Relaxed point defects in Li2VSiO5 (P4/nmm)

Each is one defect in a periodic cell, named by the atoms that it adds and removes. Nearby atoms may have rearranged, and its site needn't be the most stable one. Unless it was free, the lattice is the bulk crystal's, which may come from another functional.

One O vacancy (Li24O59Si12V12, net moment 2 μB), relaxed in r2SCANh:
107
Lattice="-6.3214 -6.3214 -4.4422 -12.6428 0 -8.8844 6.3214 6.3214 -8.8844" pbc="T T T"
V -11.06 1.58 -20.681
Li -6.349 6.29 -17.764
Li -12.743 -0.101 -17.709
Li -9.386 -0.099 -17.71
O -4.742 5.975 -16.559
O -11.063 -0.269 -16.542
O -9.214 1.58 -16.547
O -6.598 1.58 -16.518
O -4.74 3.409 -16.508
V -11.059 1.58 -15.921
V -4.74 1.58 -15.902
Si -11.067 -1.574 -15.56
Si -7.91 1.58 -15.563
Si -4.743 4.726 -15.547
V -7.91 -1.576 -15.183
O -14.207 -3.43 -14.595
O -12.365 -1.565 -14.583
O -9.764 -1.569 -14.59
O -7.922 0.279 -14.589
O -7.922 2.881 -14.589
O -6.057 4.722 -14.583
O -3.436 4.728 -14.576
O -11.046 1.581 -14.294
O -4.744 1.58 -14.27
Li -12.623 -3.181 -13.339
Li -9.489 -3.155 -13.334
Li -15.748 -3.11 -13.301
Li -9.51 0.023 -13.343
Li -6.32 0.019 -13.347
Li -3.176 0.023 -13.337
Li -6.32 3.141 -13.347
Li -3.176 3.137 -13.337
Li -0.028 3.192 -13.322
O -7.875 -1.612 -12.372
O -1.601 4.758 -12.37
O -15.453 -4.741 -12.117
O -12.882 -4.742 -12.05
O -11.047 -2.886 -12.085
O -11.064 -0.273 -12.076
O -4.758 -0.279 -12.079
O -9.216 1.58 -12.072
O -6.611 1.58 -12.099
O -2.924 1.58 -12.055
O -0.349 1.58 -12.113
O -4.757 3.44 -12.079
O 1.58 3.506 -12.117
O 1.582 6.073 -12.066
V -4.765 1.58 -11.479
Si -14.207 -4.741 -11.099
Si -11.057 -1.582 -11.112
Si -4.746 -1.587 -11.118
Si -7.905 1.58 -11.114
Si -1.6 1.58 -11.103
Si 1.579 4.755 -11.105
V -7.894 -1.588 -10.742
V -1.589 -1.586 -10.741
O -12.367 -1.59 -10.15
O -7.886 0.268 -10.153
O -14.214 -6.051 -10.13
O -14.213 -3.432 -10.129
O -7.892 -3.441 -10.145
O -9.746 -1.588 -10.15
O -6.044 -1.596 -10.141
O -3.443 -1.593 -10.148
O -1.599 0.267 -10.136
O -1.598 2.893 -10.136
O 0.264 4.759 -10.142
O 2.886 4.755 -10.133
O -11.033 -4.741 -9.848
O -4.779 1.58 -9.85
Li -12.616 -3.172 -8.899
Li -9.49 -3.176 -8.889
Li -6.327 -3.158 -8.872
Li -9.427 -0.051 -8.859
Li -6.302 0.019 -8.896
Li -3.167 -0.007 -8.891
Li -0.099 3.261 -8.824
Li 3.257 3.26 -8.826
O -7.912 -1.574 -7.929
O -1.553 -1.549 -7.93
O 4.72 4.724 -7.928
O -2.87 1.58 -7.651
O -0.263 1.58 -7.655
O 1.579 3.429 -7.658
O -9.206 -4.741 -7.626
O -6.597 -4.741 -7.633
O -4.742 -2.888 -7.634
O -4.725 -0.276 -7.642
V -4.721 1.58 -7.035
Si -7.899 -4.741 -6.661
Si -4.735 -1.58 -6.67
Si -1.571 1.58 -6.677
V -7.903 -1.579 -6.3
V -1.572 -1.573 -6.3
O -7.902 -6.051 -5.698
O -7.901 -3.432 -5.698
O -6.045 -1.571 -5.708
O -3.425 -1.573 -5.707
O -1.57 0.28 -5.703
O -4.755 -4.741 -5.386
Li -6.295 0.01 -4.456
Li 3.133 3.136 -4.459
Li -3.169 0.014 -4.446
Li -0.006 -0.003 -4.429
O -1.59 -1.586 -3.488
V 1.575 1.58 -2.576
V -1.581 -1.582 -1.859
